Relaxed structures: P63/mcm Hf5Ge3(10-10) on Im-3m Li(110)

3 cells of Hf5Ge3(10-10) on 16 of Li(110), with [1-213] along [1-10]; the film is strained by +3.1% and +1.2% in the plane and −1.1% along its normal. The learned potential PET-MAD placed the film on the substrate, for up to three pairs of terminations. DFT then relaxed up to 6 Å on each side of the interface, with the rest of the substrate held and the rest of the film rigid, and the same atoms of each slab alone.

The interface (36 Ge, 60 Hf and 80 Li atoms), relaxed in r2SCAN+rVV10:
176
Lattice="-8.0226 5.6728 0 -8.0226 -11.3457 0 0 0 38.4" pbc="T T F"
Li -8.031 -11.329 7.278
Li -12.043 -8.492 7.278
Li -9.034 -8.492 7.278
Li -6.026 -8.492 7.278
Li -13.045 -5.656 7.278
Li -10.037 -5.656 7.278
Li -7.028 -5.656 7.278
Li -4.02 -5.656 7.278
Li -11.04 -2.82 7.278
Li -8.031 -2.82 7.278
Li -5.023 -2.82 7.278
Li -2.014 -2.82 7.278
Li -9.034 0.017 7.278
Li -6.026 0.017 7.278
Li -3.017 0.017 7.278
Li -7.028 2.853 7.278
Li -10.023 -9.924 9.639
Li -14.035 -7.088 9.639
Li -11.026 -7.088 9.639
Li -8.018 -7.088 9.639
Li -15.037 -4.252 9.639
Li -12.029 -4.252 9.639
Li -9.021 -4.252 9.639
Li -6.012 -4.252 9.639
Li -13.032 -1.415 9.639
Li -10.023 -1.415 9.639
Li -7.015 -1.415 9.639
Li -4.006 -1.415 9.639
Li -11.026 1.421 9.639
Li -8.018 1.421 9.639
Li -5.009 1.421 9.639
Li -9.021 4.258 9.639
Li -9.025 -8.509 12.055
Li -6.017 -8.509 12.055
Li -13.037 -5.673 12.055
Li -10.028 -5.673 12.055
Li -7.02 -5.673 12.055
Li -4.011 -5.673 12.055
Li -11.031 -2.836 12.055
Li -8.023 -2.836 12.055
Li -5.014 -2.836 12.055
Li -2.006 -2.836 12.055
Li -9.025 0 12.055
Li -6.017 0 12.055
Li -3.009 0 12.055
Li 0 0 12.055
Li -7.02 2.836 12.055
Li -4.011 2.836 12.055
Li -11.839 -4.205 14.345
Li -7.084 -1.263 14.331
Li -6.009 -4.294 14.425
Li -10.917 1.245 14.387
Li -10.062 -9.843 14.543
Li -7.026 -9.834 14.485
Li -8.102 -7.155 14.539
Li -11.166 -7.084 14.47
Li -14.114 -6.922 14.472
Li -10.059 -1.463 14.54
Li -8.002 1.434 14.543
Li -5.075 -7.153 14.579
Li -8.891 -4.207 14.63
Li -4.162 -1.648 14.577
Li -5.034 1.464 14.587
Li -1.163 -1.431 14.665
Li -13.032 -4.769 16.746
Li -9.841 -6.041 16.79
Li -4.351 -3.892 16.771
Li -7.286 -2.512 16.775
Li -7.031 3.287 16.826
Li -8.216 -11.05 17.008
Li -3.536 -0.288 17.019
Li -9.616 2.365 17.045
Li -12.323 -7.992 17.144
Li -6.981 -5.437 17.052
Li -10.443 -3.211 17.11
Li -6.811 -8.209 17.28
Li -12.262 -1.087 17.321
Li -9.425 -0.394 17.267
Li -6.596 0.473 17.29
Li -9.608 -8.734 17.358
Ge -12.895 -3.188 18.949
Ge -11.26 0.737 18.948
Ge -8.578 -6.89 18.956
Ge -7.653 -1.281 19.005
Ge -2.197 0.626 19.003
Ge -5.976 2.521 19.016
Hf -13.542 -6.01 19.385
Hf -10.849 -5.13 19.418
Hf -8.204 -4.066 19.377
Hf -5.511 -3.141 19.387
Hf -2.835 -2.154 19.428
Hf -8.16 4.365 19.444
Hf -7.811 -9.307 20.008
Hf -5.808 -6.482 19.993
Hf -10.496 -1.692 20.019
Hf -5.086 0.173 20.038
Hf -8.452 1.128 19.964
Hf -11.131 -8.38 20.069
Hf -8.84 -6.429 21.644
Ge -6.532 -4.47 21.643
Hf -3.505 -4.543 21.642
Hf -12.833 -3.676 21.642
Ge -11.897 -6.369 21.67
Ge -15.131 -5.629 21.668
Ge -9.808 -3.736 21.654
Ge -4.458 -1.854 21.672
Hf -7.478 -1.775 21.655
Hf -2.123 0.105 21.667
Hf -6.169 3.031 21.665
Ge -9.213 3.077 21.673
Hf -7.838 -9.297 23.356
Hf -11.181 -8.374 23.367
Hf -5.833 -6.48 23.352
Hf -10.514 -1.738 23.363
Hf -5.159 0.157 23.364
Hf -8.504 1.076 23.359
Hf -13.517 -6.001 23.931
Hf -10.843 -5.054 23.937
Hf -8.168 -4.11 23.931
Hf -5.494 -3.163 23.937
Hf -2.82 -2.219 23.931
Hf -8.169 4.401 23.937
Ge -8.688 -6.884 24.314
Ge -12.998 -3.224 24.314
Ge -7.649 -1.334 24.314
Ge -2.301 0.557 24.314
Ge -11.362 0.679 24.314
Ge -6.014 2.57 24.314
Ge -11.658 -7.004 25.803
Ge -6.309 -5.113 25.803
Ge -15.373 -4.992 25.801
Ge -10.025 -3.101 25.801
Ge -4.677 -1.21 25.801
Ge -8.984 2.451 25.803
Hf -9.506 -8.836 26.18
Hf -6.833 -7.889 26.183
Hf -12.18 -1.272 26.18
Hf -9.507 -0.326 26.183
Hf -6.832 0.619 26.18
Hf -4.158 1.565 26.183
Hf -9.179 -5.514 26.758
Hf -12.507 -4.59 26.756
Hf -3.83 -3.623 26.758
Hf -7.159 -2.699 26.756
Hf -1.81 -0.808 26.756
Hf -6.504 3.941 26.758
Hf -7.513 -10.211 28.453
Hf -11.502 -7.457 28.456
Ge -8.476 -7.5 28.466
Hf -6.153 -5.566 28.456
Ge -13.209 -2.611 28.467
Hf -10.187 -2.647 28.453
Hf -4.838 -0.756 28.453
Ge -7.86 -0.72 28.467
Ge -11.15 0.064 28.466
Ge -2.512 1.171 28.467
Hf -8.827 1.998 28.456
Ge -5.802 1.955 28.466
Hf -9.183 -5.527 30.198
Hf -12.523 -4.593 30.196
Hf -3.834 -3.636 30.198
Hf -7.175 -2.703 30.196
Hf -1.826 -0.811 30.196
Hf -6.508 3.928 30.198
Hf -9.512 -8.833 30.716
Hf -6.836 -7.895 30.716
Hf -12.186 -1.269 30.716
Hf -9.51 -0.331 30.716
Hf -6.838 0.622 30.716
Hf -4.161 1.56 30.716
Ge -11.654 -7.029 31.161
Ge -6.306 -5.138 31.161
Ge -15.389 -4.979 31.155
Ge -10.041 -3.088 31.155
Ge -4.692 -1.197 31.155
Ge -8.98 2.426 31.161

The strained slab of P63/mcm Hf5Ge3(10-10) alone (36 Ge and 60 Hf atoms), relaxed in r2SCAN+rVV10:
96
Lattice="-8.0226 5.6728 0 -8.0226 -11.3457 0 0 0 25.6" pbc="T T F"
Ge -8.731 -6.865 6.723
Ge -13.009 -3.26 6.723
Ge -7.66 -1.369 6.723
Ge -2.312 0.522 6.723
Ge -11.404 0.699 6.723
Ge -6.056 2.589 6.723
Hf -13.544 -6.008 7.161
Hf -10.87 -5.062 7.159
Hf -8.195 -4.117 7.161
Hf -5.521 -3.172 7.159
Hf -2.847 -2.226 7.161
Hf -8.195 4.392 7.159
Hf -7.873 -9.286 7.66
Hf -11.193 -8.403 7.661
Hf -5.843 -6.512 7.662
Hf -10.546 -1.722 7.659
Hf -5.198 0.168 7.659
Hf -8.517 1.052 7.661
Ge -11.896 -6.415 9.396
Hf -8.886 -6.427 9.417
Ge -15.192 -5.6 9.396
Ge -6.548 -4.524 9.396
Hf -3.538 -4.536 9.417
Hf -12.853 -3.696 9.417
Ge -9.843 -3.709 9.396
Hf -7.505 -1.805 9.417
Ge -4.495 -1.818 9.396
Hf -2.156 0.086 9.418
Ge -9.222 3.04 9.396
Hf -6.212 3.028 9.417
Hf -7.862 -9.299 11.117
Hf -11.203 -8.386 11.118
Hf -5.855 -6.495 11.118
Hf -10.537 -1.736 11.117
Hf -5.188 0.155 11.117
Hf -8.529 1.068 11.118
Hf -13.544 -6.008 11.675
Hf -10.87 -5.061 11.681
Hf -8.196 -4.117 11.675
Hf -5.522 -3.17 11.681
Hf -2.847 -2.226 11.675
Hf -8.196 4.394 11.681
Ge -8.715 -6.891 12.058
Ge -13.025 -3.231 12.058
Ge -7.676 -1.34 12.058
Ge -2.328 0.551 12.058
Ge -11.389 0.673 12.058
Ge -6.041 2.564 12.058
Ge -11.685 -7.011 13.546
Ge -6.337 -5.12 13.546
Ge -15.401 -4.999 13.545
Ge -10.052 -3.108 13.545
Ge -4.704 -1.217 13.545
Ge -9.011 2.444 13.546
Hf -9.533 -8.842 13.923
Hf -6.86 -7.896 13.927
Hf -12.208 -1.279 13.923
Hf -9.534 -0.332 13.927
Hf -6.859 0.612 13.923
Hf -4.186 1.558 13.927
Hf -9.206 -5.521 14.502
Hf -12.534 -4.597 14.499
Hf -3.857 -3.63 14.502
Hf -7.186 -2.706 14.499
Hf -1.838 -0.815 14.499
Hf -6.532 3.934 14.502
Hf -7.54 -10.217 16.196
Hf -11.529 -7.464 16.2
Ge -8.503 -7.507 16.209
Hf -6.18 -5.573 16.2
Hf -10.214 -2.654 16.196
Ge -13.236 -2.617 16.21
Hf -4.866 -0.763 16.196
Ge -7.888 -0.726 16.21
Ge -11.178 0.057 16.209
Ge -2.539 1.165 16.21
Ge -5.829 1.948 16.209
Hf -8.855 1.991 16.2
Hf -9.21 -5.534 17.941
Hf -12.55 -4.6 17.939
Hf -3.861 -3.643 17.941
Hf -7.202 -2.709 17.939
Hf -1.854 -0.818 17.939
Hf -6.536 3.921 17.941
Hf -9.539 -8.84 18.46
Hf -6.863 -7.902 18.46
Hf -12.213 -1.276 18.46
Hf -9.537 -0.338 18.46
Hf -6.865 0.615 18.46
Hf -4.189 1.553 18.46
Ge -11.681 -7.035 18.904
Ge -6.333 -5.145 18.904
Ge -15.416 -4.986 18.898
Ge -10.068 -3.095 18.898
Ge -4.72 -1.204 18.898
Ge -9.007 2.419 18.904

The interface (36 Ge, 60 Hf and 80 Li atoms), relaxed in r2SCAN+rVV10:
176
Lattice="-8.0226 5.6728 0 -8.0226 -11.3457 0 0 0 38.4" pbc="T T F"
Li -8.031 -11.329 7.438
Li -12.043 -8.492 7.438
Li -9.034 -8.492 7.438
Li -6.026 -8.492 7.438
Li -13.045 -5.656 7.438
Li -10.037 -5.656 7.438
Li -7.028 -5.656 7.438
Li -4.02 -5.656 7.438
Li -11.04 -2.82 7.438
Li -8.031 -2.82 7.438
Li -5.023 -2.82 7.438
Li -2.014 -2.82 7.438
Li -9.034 0.017 7.438
Li -6.026 0.017 7.438
Li -3.017 0.017 7.438
Li -7.028 2.853 7.438
Li -10.023 -9.924 9.799
Li -14.035 -7.088 9.799
Li -11.026 -7.088 9.799
Li -8.018 -7.088 9.799
Li -15.037 -4.252 9.799
Li -12.029 -4.252 9.799
Li -9.021 -4.252 9.799
Li -6.012 -4.252 9.799
Li -13.032 -1.415 9.799
Li -10.023 -1.415 9.799
Li -7.015 -1.415 9.799
Li -4.006 -1.415 9.799
Li -11.026 1.421 9.799
Li -8.018 1.421 9.799
Li -5.009 1.421 9.799
Li -9.021 4.258 9.799
Li -9.025 -8.509 12.214
Li -6.017 -8.509 12.214
Li -13.037 -5.673 12.214
Li -10.028 -5.673 12.214
Li -7.02 -5.673 12.214
Li -4.011 -5.673 12.214
Li -11.031 -2.836 12.214
Li -8.023 -2.836 12.214
Li -5.014 -2.836 12.214
Li -2.006 -2.836 12.214
Li -9.025 0 12.214
Li -6.017 0 12.214
Li -3.009 0 12.214
Li 0 0 12.214
Li -7.02 2.836 12.214
Li -4.011 2.836 12.214
Li -11.928 -4.176 14.289
Li -8.88 -4.431 14.541
Li -14.9 -4.099 14.469
Li -7.059 -1.237 14.509
Li -8.106 -7.208 14.569
Li -5.965 -4.421 14.58
Li -3.201 -4.247 14.604
Li -13.123 -1.561 14.626
Li -9.96 -1.288 14.626
Li -4.9 1.261 14.613
Li -1.966 1.361 14.611
Li -8.083 1.586 14.609
Li -6.261 4.141 14.647
Li -11.059 -7.039 14.661
Li -1.728 -1.605 15.314
Li -4.56 -1.665 15.983
Li -12.91 -5.296 16.447
Li -15.923 -5.523 16.472
Li -10.447 -3.436 16.481
Li -7.354 -2.973 16.57
Li -7.143 -6.033 16.938
Li -6.618 0.657 16.941
Li -9.236 -8.591 16.966
Li -11.943 -0.952 16.995
Li -9.813 1.381 16.986
Li -4.495 3.127 16.95
Li -10.23 -5.934 17.509
Li -4.871 -4.006 17.546
Li -14.202 -3.135 17.472
Li -3.269 0.454 17.464
Li -7.528 3.389 17.525
Li -8.96 -1.213 17.584
Hf -13.257 -6.081 19.237
Hf -7.928 -4.177 19.239
Hf -11.3 -3.108 19.247
Hf -2.514 -2.271 19.151
Hf -5.907 -1.242 19.177
Hf -8.569 -10.655 19.259
Hf -10.909 -8.364 19.671
Hf -8.243 -7.416 19.711
Hf -5.577 -6.461 19.695
Hf -10.916 0.149 19.718
Hf -8.235 1.086 19.701
Hf -5.55 2.012 19.693
Ge -10.417 -5.575 19.992
Ge -5.053 -3.681 20.006
Ge -14.09 -3.585 19.97
Ge -8.747 -1.699 20.005
Ge -3.387 0.175 19.975
Ge -7.73 3.867 19.981
Ge -9.075 -9.348 21.612
Ge -12.762 -7.392 21.601
Ge -7.422 -5.487 21.608
Ge -11.742 -1.779 21.609
Ge -6.385 0.089 21.587
Ge -10.099 2.086 21.585
Hf -14.924 -5.529 21.915
Hf -12.255 -4.585 21.933
Hf -9.582 -3.636 21.923
Hf -6.902 -2.691 21.932
Hf -4.222 -1.745 21.914
Hf -1.546 -0.807 21.928
Hf -6.57 -7.912 22.496
Hf -9.921 -6.929 22.501
Hf -4.574 -5.035 22.5
Hf -9.24 -0.338 22.506
Hf -3.884 1.53 22.485
Hf -7.234 2.517 22.496
Hf -8.897 -9.833 24.224
Hf -12.931 -6.899 24.224
Hf -7.583 -5.008 24.224
Ge -10.611 -4.944 24.223
Ge -13.886 -4.222 24.224
Ge -5.263 -3.053 24.223
Hf -2.234 -3.117 24.224
Hf -11.571 -2.27 24.224
Ge -8.538 -2.331 24.224
Hf -6.223 -0.379 24.224
Ge -3.189 -0.44 24.224
Ge -7.937 4.511 24.223
Hf -6.571 -7.892 25.925
Hf -9.907 -6.947 25.925
Hf -4.559 -5.056 25.925
Hf -9.245 -0.328 25.925
Hf -3.897 1.562 25.925
Hf -7.233 2.508 25.925
Hf -14.926 -5.529 26.499
Hf -12.252 -4.585 26.496
Hf -9.578 -3.638 26.499
Hf -6.903 -2.695 26.496
Hf -4.229 -1.747 26.499
Hf -1.555 -0.804 26.496
Ge -9.054 -9.376 26.884
Ge -12.773 -7.356 26.882
Ge -7.425 -5.465 26.882
Ge -11.728 -1.812 26.884
Ge -6.379 0.079 26.884
Ge -10.099 2.098 26.882
Ge -10.387 -5.585 28.37
Ge -5.038 -3.694 28.37
Ge -14.106 -3.579 28.37
Ge -8.757 -1.688 28.37
Ge -3.409 0.203 28.37
Ge -7.712 3.87 28.37
Hf -10.916 -8.363 28.753
Hf -8.241 -7.42 28.753
Hf -5.568 -6.472 28.753
Hf -10.915 0.144 28.753
Hf -8.242 1.092 28.753
Hf -5.567 2.035 28.753
Hf -8.569 -10.749 29.367
Hf -13.262 -5.983 29.367
Hf -7.913 -4.092 29.367
Hf -11.243 -3.186 29.367
Hf -2.565 -2.201 29.367
Hf -5.895 -1.295 29.367
Ge -9.26 -8.795 31.043
Hf -6.307 -8.648 30.953
Ge -12.566 -7.934 31.042
Hf -10.176 -6.191 30.953
Ge -7.218 -6.043 31.042
Hf -4.827 -4.301 30.953
Ge -11.934 -1.232 31.043
Hf -8.981 -1.084 30.953
Ge -6.585 0.66 31.043
Hf -3.633 0.807 30.953
Ge -9.892 1.52 31.042
Hf -7.501 3.263 30.953

The strained slab of P63/mcm Hf5Ge3(10-10) alone (36 Ge and 60 Hf atoms), relaxed in r2SCAN+rVV10:
96
Lattice="-8.0226 5.6728 0 -8.0226 -11.3457 0 0 0 25.6" pbc="T T F"
Hf -8.626 -10.6 6.985
Hf -13.211 -6.133 6.985
Hf -7.863 -4.242 6.985
Hf -11.299 -3.036 6.985
Hf -2.514 -2.351 6.985
Hf -5.952 -1.146 6.985
Ge -10.395 -5.593 7.204
Ge -5.047 -3.702 7.203
Ge -14.115 -3.577 7.21
Ge -8.767 -1.685 7.208
Ge -3.418 0.205 7.209
Ge -7.721 3.861 7.203
Hf -10.918 -8.367 7.39
Hf -8.244 -7.421 7.385
Hf -5.57 -6.476 7.391
Hf -10.919 0.143 7.384
Hf -8.244 1.088 7.391
Hf -5.57 2.034 7.386
Ge -9.076 -9.323 9.287
Ge -12.759 -7.411 9.287
Ge -7.41 -5.52 9.287
Ge -11.75 -1.759 9.287
Ge -6.403 0.131 9.287
Ge -10.085 2.044 9.287
Hf -14.929 -5.531 9.49
Hf -12.255 -4.585 9.496
Hf -9.581 -3.641 9.49
Hf -6.907 -2.695 9.497
Hf -4.232 -1.749 9.489
Hf -1.558 -0.803 9.497
Hf -6.539 -7.971 10.058
Hf -9.948 -6.872 10.057
Hf -4.6 -4.981 10.057
Hf -9.214 -0.408 10.058
Hf -3.865 1.483 10.058
Hf -7.274 2.583 10.057
Hf -8.902 -9.836 11.855
Hf -12.936 -6.901 11.855
Hf -7.588 -5.01 11.855
Ge -10.616 -4.946 11.854
Ge -13.892 -4.224 11.855
Ge -5.268 -3.055 11.854
Hf -2.24 -3.119 11.855
Hf -11.576 -2.272 11.855
Ge -8.543 -2.333 11.855
Hf -6.228 -0.381 11.855
Ge -3.195 -0.443 11.855
Ge -7.942 4.508 11.854
Hf -6.576 -7.895 13.557
Hf -9.912 -6.949 13.556
Hf -4.564 -5.059 13.556
Hf -9.251 -0.331 13.557
Hf -3.902 1.56 13.557
Hf -7.238 2.505 13.556
Hf -14.931 -5.531 14.13
Hf -12.257 -4.588 14.127
Hf -9.583 -3.64 14.13
Hf -6.909 -2.697 14.127
Hf -4.234 -1.749 14.13
Hf -1.56 -0.806 14.127
Ge -9.059 -9.379 14.515
Ge -12.778 -7.359 14.513
Ge -7.43 -5.468 14.513
Ge -11.733 -1.815 14.515
Ge -6.385 0.076 14.515
Ge -10.104 2.096 14.513
Ge -10.392 -5.588 16.001
Ge -5.043 -3.696 16.001
Ge -14.111 -3.581 16.002
Ge -8.763 -1.69 16.002
Ge -3.414 0.201 16.002
Ge -7.718 3.867 16.001
Hf -10.922 -8.366 16.384
Hf -8.246 -7.422 16.384
Hf -5.573 -6.475 16.384
Hf -10.921 0.142 16.384
Hf -8.248 1.089 16.384
Hf -5.572 2.033 16.384
Hf -8.574 -10.752 16.998
Hf -13.267 -5.985 16.998
Hf -7.919 -4.094 16.998
Hf -11.248 -3.188 16.998
Hf -2.57 -2.204 16.998
Hf -5.9 -1.297 16.998
Hf -6.312 -8.65 18.584
Hf -10.181 -6.194 18.584
Hf -4.833 -4.303 18.584
Hf -8.986 -1.087 18.584
Hf -3.638 0.804 18.584
Hf -7.507 3.261 18.584
Ge -9.265 -8.798 18.674
Ge -12.571 -7.937 18.673
Ge -7.223 -6.046 18.673
Ge -11.939 -1.234 18.674
Ge -6.591 0.657 18.674
Ge -9.897 1.518 18.673

The interface (36 Ge, 60 Hf and 80 Li atoms), relaxed in r2SCAN+rVV10:
176
Lattice="-8.0226 5.6728 0 -8.0226 -11.3457 0 0 0 38.4" pbc="T T F"
Li -8.031 -11.329 7.634
Li -12.043 -8.492 7.634
Li -9.034 -8.492 7.634
Li -6.026 -8.492 7.634
Li -13.045 -5.656 7.634
Li -10.037 -5.656 7.634
Li -7.028 -5.656 7.634
Li -4.02 -5.656 7.634
Li -11.04 -2.82 7.634
Li -8.031 -2.82 7.634
Li -5.023 -2.82 7.634
Li -2.014 -2.82 7.634
Li -9.034 0.017 7.634
Li -6.026 0.017 7.634
Li -3.017 0.017 7.634
Li -7.028 2.853 7.634
Li -10.023 -9.924 9.995
Li -14.035 -7.088 9.995
Li -11.026 -7.088 9.995
Li -8.018 -7.088 9.995
Li -15.037 -4.252 9.995
Li -12.029 -4.252 9.995
Li -9.021 -4.252 9.995
Li -6.012 -4.252 9.995
Li -13.032 -1.415 9.995
Li -10.023 -1.415 9.995
Li -7.015 -1.415 9.995
Li -4.006 -1.415 9.995
Li -11.026 1.421 9.995
Li -8.018 1.421 9.995
Li -5.009 1.421 9.995
Li -9.021 4.258 9.995
Li -9.025 -8.509 12.411
Li -6.017 -8.509 12.411
Li -13.037 -5.673 12.411
Li -10.028 -5.673 12.411
Li -7.02 -5.673 12.411
Li -4.011 -5.673 12.411
Li -11.031 -2.836 12.411
Li -8.023 -2.836 12.411
Li -5.014 -2.836 12.411
Li -2.006 -2.836 12.411
Li -9.025 0 12.411
Li -6.017 0 12.411
Li -3.009 0 12.411
Li 0 0 12.411
Li -7.02 2.836 12.411
Li -4.011 2.836 12.411
Li -10.99 -6.925 14.612
Li -8.974 -4.444 14.623
Li -6.01 -4.214 14.623
Li -5.872 4.058 14.608
Li -5.311 -7.142 14.676
Li -10.966 1.385 14.713
Li -14.762 -4.442 14.821
Li -3.868 -1.41 14.814
Li -9.949 -9.932 14.884
Li -8.016 1.457 14.866
Li -6.83 -1.458 15.028
Li -10.062 -1.333 14.951
Li -0.914 -1.133 15.116
Li -5.11 1.323 15.074
Li -8.076 -7.507 15.576
Li -11.869 -3.926 15.563
Li -4.135 -5.824 16.737
Li -11.603 -8.597 16.777
Li -8.38 -2.855 16.834
Li -12.799 -6.346 17.032
Li -7.124 -5.139 17.044
Li -4.808 -3.257 16.978
Li -9.968 -5.77 17.089
Li -9.979 2.668 17.09
Li -7.12 3.452 17.074
Li -8.515 0.016 17.436
Li -3.48 -0.225 17.528
Li -14.979 -4.408 17.62
Li -6.012 -0.085 17.62
Li -13.463 -2.148 17.764
Li -9.519 -9.322 17.895
Li -10.53 -2.254 17.936
Ge -10.987 -7.206 18.975
Ge -5.572 -5.274 18.993
Ge -8.919 -4.365 18.962
Ge -3.557 -2.45 19.033
Ge -8.282 2.213 18.998
Ge -14.255 -6.355 19.074
Hf -7.981 -7.114 19.16
Hf -11.941 -4.488 19.175
Hf -6.605 -2.561 19.183
Hf -1.105 -0.758 19.151
Hf -10.715 0.524 19.198
Hf -5.259 2.322 19.175
Hf -14.96 -4.335 20.745
Hf -10.276 -9.12 20.782
Hf -9.588 -2.464 20.79
Hf -12.913 -1.566 20.759
Hf -4.275 -0.547 20.762
Hf -7.575 0.316 20.752
Hf -12.605 -6.737 21.328
Hf -9.933 -5.793 21.271
Hf -7.26 -4.848 21.286
Hf -4.592 -3.887 21.321
Hf -9.935 2.715 21.324
Hf -7.26 3.639 21.325
Ge -1.384 -0.185 21.74
Ge -7.784 -7.612 21.754
Ge -12.072 -3.968 21.763
Ge -6.739 -2.076 21.771
Ge -10.457 -0.058 21.763
Ge -5.107 1.84 21.768
Ge -10.743 -7.732 23.211
Ge -5.409 -5.85 23.205
Ge -14.465 -5.737 23.207
Ge -9.115 -3.854 23.209
Ge -3.764 -1.951 23.214
Ge -8.081 1.707 23.216
Hf -8.594 -9.575 23.609
Hf -13.946 -2.959 23.607
Hf -11.274 -2.012 23.616
Hf -8.601 -1.068 23.618
Hf -5.92 -0.119 23.613
Hf -3.241 0.828 23.611
Hf -8.264 -6.265 24.176
Hf -11.601 -5.321 24.177
Hf -6.253 -3.43 24.177
Hf -10.939 1.298 24.176
Hf -5.59 3.189 24.176
Hf -8.927 4.134 24.177
Ge -7.558 -8.268 25.879
Hf -10.591 -8.207 25.879
Hf -5.242 -6.316 25.879
Hf -14.625 -5.272 25.879
Hf -9.277 -3.381 25.879
Ge -12.305 -3.317 25.878
Hf -3.928 -1.49 25.879
Ge -6.957 -1.426 25.878
Ge -10.232 -0.705 25.879
Ge -1.608 0.465 25.878
Hf -7.916 1.248 25.879
Ge -4.883 1.186 25.879
Hf -8.253 -6.309 27.619
Hf -11.622 -5.28 27.615
Hf -6.273 -3.389 27.615
Hf -10.927 1.255 27.619
Hf -5.579 3.146 27.619
Hf -8.947 4.175 27.615
Hf -8.599 -9.573 28.235
Hf -13.947 -2.958 28.231
Hf -11.273 -2.009 28.235
Hf -8.598 -1.067 28.231
Hf -5.924 -0.119 28.235
Hf -3.25 0.824 28.231
Ge -10.765 -7.709 28.459
Ge -14.457 -5.772 28.461
Ge -5.417 -5.818 28.459
Ge -9.108 -3.881 28.461
Ge -3.76 -1.99 28.461
Ge -8.091 1.746 28.459
Ge -7.774 -7.637 30.312
Ge -12.086 -3.946 30.308
Ge -6.738 -2.055 30.308
Ge -1.389 -0.164 30.308
Ge -10.449 -0.073 30.312
Ge -5.1 1.818 30.312
Hf -12.61 -6.736 30.38
Hf -9.934 -5.797 30.382
Hf -7.261 -4.845 30.38
Hf -4.586 -3.906 30.382
Hf -9.935 2.718 30.38
Hf -7.26 3.658 30.382
Hf -10.326 -8.941 30.808
Hf -14.89 -4.531 30.809
Hf -9.542 -2.64 30.809
Hf -13 -1.377 30.808
Hf -4.194 -0.749 30.809
Hf -7.652 0.514 30.808

The strained slab of P63/mcm Hf5Ge3(10-10) alone (36 Ge and 60 Hf atoms), relaxed in r2SCAN+rVV10:
96
Lattice="-8.0226 5.6728 0 -8.0226 -11.3457 0 0 0 25.6" pbc="T T F"
Ge -10.963 -7.114 6.905
Ge -14.246 -6.344 6.906
Ge -5.614 -5.222 6.904
Ge -8.899 -4.451 6.903
Ge -3.549 -2.56 6.906
Ge -8.29 2.344 6.905
Hf -7.978 -7.061 7.05
Hf -6.536 -2.612 7.05
Hf -10.653 0.503 7.049
Hf -5.302 2.392 7.05
Hf -11.884 -4.503 7.05
Hf -1.188 -0.717 7.051
Hf -10.268 -9.104 8.598
Hf -14.943 -4.354 8.598
Hf -9.593 -2.462 8.599
Hf -12.943 -1.54 8.599
Hf -4.243 -0.57 8.599
Hf -7.593 0.353 8.598
Hf -12.604 -6.728 9.214
Hf -9.93 -5.783 9.217
Hf -7.256 -4.837 9.213
Hf -4.582 -3.892 9.218
Hf -9.931 2.727 9.214
Hf -7.256 3.672 9.217
Ge -7.776 -7.62 9.616
Ge -12.084 -3.946 9.616
Ge -6.736 -2.054 9.616
Ge -1.387 -0.164 9.617
Ge -10.451 -0.056 9.615
Ge -5.103 1.835 9.616
Ge -10.748 -7.737 11.087
Ge -5.4 -5.846 11.087
Ge -14.461 -5.719 11.086
Ge -9.113 -3.828 11.086
Ge -3.764 -1.937 11.086
Ge -8.074 1.718 11.087
Hf -8.593 -9.564 11.476
Hf -13.942 -2.946 11.475
Hf -11.268 -2 11.475
Hf -8.594 -1.055 11.475
Hf -5.919 -0.11 11.476
Hf -3.245 0.836 11.476
Hf -8.262 -6.255 12.047
Hf -11.599 -5.31 12.047
Hf -6.25 -3.42 12.047
Hf -10.936 1.309 12.047
Hf -5.588 3.2 12.047
Hf -8.925 4.144 12.047
Hf -10.588 -8.196 13.75
Hf -5.24 -6.306 13.75
Hf -14.623 -5.262 13.75
Hf -9.274 -3.371 13.75
Ge -12.303 -3.307 13.749
Hf -3.926 -1.48 13.75
Ge -6.954 -1.416 13.749
Ge -1.606 0.475 13.749
Hf -7.914 1.258 13.75
Ge -7.555 -8.258 13.75
Ge -10.229 -0.694 13.75
Ge -4.881 1.197 13.75
Hf -8.25 -6.299 15.49
Hf -11.619 -5.27 15.486
Hf -6.271 -3.379 15.486
Hf -10.924 1.265 15.49
Hf -5.576 3.156 15.49
Hf -8.945 4.185 15.486
Hf -8.596 -9.563 16.106
Hf -13.944 -2.948 16.102
Hf -11.27 -1.999 16.106
Hf -8.596 -1.057 16.102
Hf -5.922 -0.108 16.106
Hf -3.247 0.834 16.102
Ge -10.763 -7.698 16.33
Ge -14.454 -5.762 16.332
Ge -5.415 -5.807 16.33
Ge -9.106 -3.871 16.332
Ge -3.757 -1.98 16.332
Ge -8.089 1.757 16.33
Ge -7.772 -7.626 18.183
Ge -12.084 -3.936 18.179
Ge -6.735 -2.045 18.179
Ge -1.387 -0.154 18.179
Ge -10.446 -0.062 18.183
Ge -5.098 1.829 18.183
Hf -12.607 -6.726 18.251
Hf -9.932 -5.786 18.253
Hf -7.259 -4.835 18.251
Hf -4.583 -3.895 18.253
Hf -9.933 2.729 18.251
Hf -7.258 3.669 18.253
Hf -10.323 -8.93 18.679
Hf -14.888 -4.52 18.68
Hf -9.54 -2.629 18.68
Hf -12.997 -1.367 18.679
Hf -4.191 -0.738 18.68
Hf -7.649 0.524 18.679
